Relaxed structures: Sr(111) on C-ended WC(0001) (tungsten carbide structure)

The metal film is strained to fit the substrate, and the learned potential PET-MAD placed it. DFT then relaxed the substrate's upper half and the film's two nearest planes, with the rest of the film rigid.

The strained film alone (28 Sr atoms), relaxed in r2SCAN+rVV10:
28
Lattice="11.6268 0 0 -5.8134 10.0691 0 0 0 30.6386" pbc="T T F"
Sr 7.287 0.853 14.739
Sr 3.955 3.74 14.748
Sr 8.14 5.21 14.74
Sr 0.64 6.595 14.745
Sr 4.819 8.005 14.737
Sr -2.727 9.486 14.748
Sr -0.174 2.293 14.756
Sr 9.784 0.372 18.129
Sr 6.458 3.259 18.129
Sr -0.193 9.004 18.131
Sr 2.303 1.815 18.15
Sr -1.015 4.693 18.157
Sr 3.135 6.128 18.152
Sr -4.34 7.567 18.156
Sr 4.798 1.339 21.596
Sr 8.951 2.777 21.596
Sr 1.476 4.216 21.596
Sr 5.629 5.654 21.596
Sr -1.846 7.093 21.596
Sr 2.307 8.531 21.596
Sr -5.167 9.969 21.596
Sr 7.29 0.859 25.098
Sr -0.185 2.298 25.098
Sr 3.968 3.736 25.098
Sr 8.12 5.175 25.098
Sr 0.646 6.613 25.098
Sr 4.798 8.052 25.098
Sr -2.676 9.49 25.098

The substrate's slab alone (48 C and 48 W atoms), relaxed in r2SCAN+rVV10:
96
Lattice="11.6268 0 0 -5.8134 10.0691 0 0 0 30.6386" pbc="T T F"
W 0 0 5.5
W 2.906 0 5.5
W 5.813 0 5.5
W 8.72 0 5.5
W -1.454 2.517 5.5
W 1.453 2.517 5.5
W 4.36 2.517 5.5
W 7.266 2.517 5.5
W -2.907 5.034 5.5
W 0 5.034 5.5
W 2.906 5.034 5.5
W 5.813 5.034 5.5
W -4.36 7.551 5.5
W -1.454 7.551 5.5
W 1.453 7.551 5.5
W 4.36 7.551 5.5
C 0 1.678 6.859
C 2.906 1.678 6.859
C 5.813 1.678 6.859
C 8.72 1.678 6.859
C -1.454 4.195 6.859
C 1.453 4.195 6.859
C 4.36 4.195 6.859
C 7.267 4.195 6.859
C -2.907 6.712 6.859
C 0 6.712 6.859
C 2.906 6.712 6.859
C 5.813 6.712 6.859
C -4.36 9.23 6.859
C -1.454 9.23 6.859
C 1.453 9.23 6.859
C 4.36 9.23 6.859
W 0 0 8.296
W 2.907 0 8.296
W 5.813 0 8.296
W 8.72 0 8.296
W -1.453 2.517 8.296
W 1.453 2.517 8.296
W 4.36 2.517 8.296
W 7.267 2.517 8.296
W -2.907 5.035 8.296
W 0 5.035 8.296
W 2.907 5.035 8.296
W 5.813 5.035 8.296
W -4.36 7.552 8.296
W -1.453 7.552 8.296
W 1.453 7.552 8.296
W 4.36 7.552 8.296
C 0 1.678 9.667
C 2.907 1.678 9.667
C 5.813 1.678 9.667
C 8.72 1.678 9.667
C -1.453 4.196 9.667
C 1.453 4.196 9.667
C 4.36 4.196 9.667
C 7.267 4.196 9.667
C -2.907 6.713 9.667
C 0 6.713 9.667
C 2.907 6.713 9.667
C 5.813 6.713 9.667
C -4.36 9.23 9.667
C -1.453 9.23 9.667
C 1.453 9.23 9.667
C 4.36 9.23 9.667
W 0 0 11.189
W 2.906 0 11.189
W 5.813 0 11.189
W 8.72 0 11.189
W -1.454 2.517 11.189
W 1.453 2.517 11.189
W 4.36 2.517 11.189
W 7.266 2.517 11.189
W -2.907 5.035 11.189
W 0 5.035 11.189
W 2.906 5.035 11.189
W 5.813 5.035 11.189
W -4.36 7.552 11.189
W -1.454 7.552 11.189
W 1.453 7.552 11.189
W 4.36 7.552 11.189
C -0.001 1.678 12.276
C 2.906 1.678 12.276
C 5.813 1.678 12.276
C 8.72 1.678 12.276
C -1.454 4.196 12.276
C 1.453 4.196 12.276
C 4.359 4.196 12.276
C 7.266 4.196 12.276
C -2.907 6.713 12.276
C -0.001 6.713 12.276
C 2.906 6.713 12.276
C 5.813 6.713 12.276
C -4.361 9.23 12.276
C -1.454 9.23 12.276
C 1.453 9.23 12.276
C 4.359 9.23 12.276

The strained film alone (28 Sr atoms), relaxed in r2SCAN+rVV10:
28
Lattice="11.6268 0 0 -5.8134 10.0691 0 0 0 30.6386" pbc="T T F"
Sr 6.727 0.766 14.702
Sr -0.747 2.205 14.702
Sr 3.405 3.643 14.702
Sr 7.558 5.082 14.702
Sr 0.083 6.52 14.702
Sr 4.236 7.958 14.702
Sr -3.238 9.397 14.702
Sr 9.219 0.294 18.137
Sr 1.744 1.733 18.137
Sr 5.897 3.171 18.137
Sr -1.577 4.61 18.137
Sr 2.575 6.048 18.137
Sr 6.727 7.486 18.137
Sr -0.747 8.925 18.137
Sr 4.231 1.245 21.596
Sr 8.384 2.684 21.596
Sr 0.909 4.122 21.596
Sr 5.062 5.561 21.596
Sr -2.412 6.999 21.596
Sr 1.74 8.438 21.596
Sr 5.892 9.876 21.596
Sr 6.723 0.766 25.098
Sr -0.752 2.205 25.098
Sr 3.401 3.643 25.098
Sr 7.553 5.081 25.098
Sr 0.079 6.52 25.098
Sr 4.231 7.958 25.098
Sr -3.243 9.397 25.098
